Relaxed structures: Fm-3m La(111) on Ccce AuSn4(001)

13 cells of La(111) on 4 of AuSn4(001), with [13-4] along [100]; the film is strained by +1.7% and −2.5% in the plane and +0.7% along its normal. The learned potential PET-MAD placed the film on the substrate, for up to three pairs of terminations. DFT then relaxed up to 6 Å on each side of the interface, with the rest of the substrate held and the rest of the film rigid, and the same atoms of each slab alone.

The interface (Au16La52Sn64), relaxed in r2SCAN+rVV10:
132
Lattice="13.0652 0 0 6.5326 11.8029 0 0 0 35.84" pbc="T T F"
Sn 5.284 1.385 6.667
Sn 11.816 1.385 6.667
Sn 4.532 4.513 6.676
Sn 11.064 4.513 6.676
Sn 8.55 7.287 6.667
Sn 15.083 7.287 6.667
Sn 7.798 10.415 6.676
Sn 14.33 10.415 6.676
Au 3.271 0.008 7.889
Au 9.804 0.008 7.889
Au 6.537 5.909 7.889
Au 13.07 5.909 7.889
Sn 1.023 1.556 8.583
Sn 7.555 1.556 8.583
Sn 8.782 4.354 8.582
Sn 15.315 4.354 8.582
Sn 4.289 7.458 8.583
Sn 10.822 7.458 8.583
Sn 12.049 10.255 8.582
Sn 18.581 10.255 8.582
Sn 5.359 4.329 9.843
Sn 11.892 4.329 9.843
Sn 8.626 10.23 9.843
Sn 15.158 10.23 9.843
Sn 4.442 1.577 9.851
Sn 10.974 1.577 9.851
Sn 7.708 7.479 9.851
Sn 14.241 7.479 9.851
Au 0 0.001 10.866
Au 6.532 0.001 10.866
Au 3.266 5.902 10.866
Au 9.799 5.902 10.866
Sn 2.198 1.545 11.934
Sn 8.73 1.545 11.934
Sn 7.601 4.356 11.934
Sn 14.134 4.356 11.934
Sn 5.464 7.447 11.934
Sn 11.997 7.447 11.934
Sn 10.867 10.258 11.934
Sn 17.4 10.258 11.934
Sn 5.464 1.545 13.031
Sn 11.997 1.545 13.031
Sn 4.335 4.356 13.031
Sn 10.867 4.356 13.031
Sn 8.73 7.447 13.031
Sn 15.263 7.447 13.031
Sn 7.601 10.258 13.031
Sn 14.134 10.258 13.031
Au 9.825 11.789 14.038
Au 6.551 5.894 14.071
Au 16.368 11.712 14.123
Au 12.98 5.921 14.159
Sn 7.69 1.582 14.956
Sn 15.138 4.314 15.05
Sn 4.396 7.36 15.123
Sn 11.001 7.862 15.116
Sn 8.682 4.363 15.223
Sn 18.55 10.117 15.179
Sn 1.295 1.511 15.325
Sn 12.103 10.673 15.329
Sn 11.151 1.525 16.099
Sn 5.129 3.929 16.098
Sn 14.199 7.572 16.123
Sn 8.741 10.262 16.153
Sn 11.631 4.703 16.352
Sn 7.637 7.109 16.375
Sn 15.691 10.114 16.554
Au 16.246 5.781 17.146
Au 6.537 11.639 17.363
Sn 8.438 1.108 17.676
Sn 3.933 1.881 17.822
Sn 7.273 3.902 18.114
Sn 11.742 7.838 18.067
Au 9.519 5.754 18.23
Au 13.499 10.458 18.273
Sn 10.76 10.887 18.3
Sn 13.769 4.842 18.468
Sn 5.436 6.835 18.512
Sn 17.953 9.727 18.558
Sn 1.171 1.972 18.715
La 10.732 2.901 19.135
La 8.324 8.792 19.12
La 14.992 7.685 19.419
La 3.901 4.37 19.996
La 6.371 1.466 20.172
La 15.709 11.185 20.36
La 19.226 11.752 20.727
La 11.333 6.15 20.753
La 7.629 5.346 20.869
La 12.132 9.588 20.939
La 3.16 0.665 21.008
La 5.073 8.281 21.45
La 13.718 3.658 21.484
La 8.88 1.579 23.041
La 14.532 9.348 23.337
La 6.189 3.751 23.375
La 7.429 7.603 23.442
La 13.389 6.04 23.474
La 3.666 6.318 23.476
La 10.646 8.415 23.485
La 8.229 11.046 23.462
La 5.437 0.232 23.598
La 9.969 4.732 23.589
La 12.107 1.869 23.698
La 2.908 2.963 23.777
La 17.622 10.393 23.823
La 12.528 0.369 26.618
La 2.98 1.276 26.618
La 6.497 2.184 26.618
La 10.015 3.092 26.618
La 13.533 4 26.618
La 3.985 4.908 26.618
La 7.502 5.816 26.618
La 11.02 6.724 26.618
La 14.538 7.632 26.618
La 4.99 8.54 26.618
La 8.507 9.448 26.618
La 12.025 10.356 26.618
La 15.543 11.264 26.618
La 5.008 0.681 29.415
La 8.525 1.589 29.415
La 12.043 2.497 29.415
La 2.495 3.405 29.415
La 6.013 4.313 29.415
La 9.53 5.221 29.415
La 13.048 6.129 29.415
La 16.565 7.037 29.415
La 7.018 7.945 29.415
La 10.535 8.853 29.415
La 14.053 9.761 29.415
La 17.57 10.669 29.415
La 8.023 11.577 29.415

The strained slab of Fm-3m La(111) alone (La52), relaxed in r2SCAN+rVV10:
52
Lattice="13.0652 0 0 6.5326 11.8029 0 0 0 22.4" pbc="T T F"
La 5.114 0.545 6.85
La 9.581 5.134 6.841
La 8.665 1.477 6.912
La 12.188 2.306 6.94
La 2.589 3.213 6.907
La 6.061 4.178 6.902
La 13.148 6.06 6.856
La 16.714 6.951 6.897
La 7.164 7.774 6.93
La 10.652 8.677 6.943
La 14.142 9.592 6.926
La 17.601 10.556 6.858
La 8.104 11.508 6.86
La 4.852 2.642 9.731
La 8.313 3.588 9.714
La 11.761 4.518 9.663
La 15.287 5.368 9.663
La 16.377 9.032 9.743
La 6.779 9.955 9.669
La 10.253 10.867 9.689
La 13.777 11.715 9.703
La 10.81 0.795 9.762
La 1.309 1.716 9.812
La 5.761 6.292 9.755
La 9.332 7.138 9.78
La 12.887 8.073 9.777
La 12.654 0.026 12.809
La 3.106 0.934 12.809
La 6.624 1.842 12.809
La 10.141 2.75 12.809
La 13.659 3.657 12.809
La 4.111 4.565 12.809
La 7.629 5.473 12.809
La 11.146 6.381 12.809
La 14.664 7.289 12.809
La 5.116 8.197 12.809
La 8.634 9.105 12.809
La 12.151 10.013 12.809
La 15.669 10.921 12.809
La 5.134 0.339 15.606
La 8.651 1.247 15.606
La 12.169 2.155 15.606
La 2.621 3.062 15.606
La 6.139 3.97 15.606
La 9.656 4.878 15.606
La 13.174 5.786 15.606
La 16.692 6.694 15.606
La 7.144 7.602 15.606
La 10.661 8.51 15.606
La 14.179 9.418 15.606
La 17.697 10.326 15.606
La 8.149 11.234 15.606
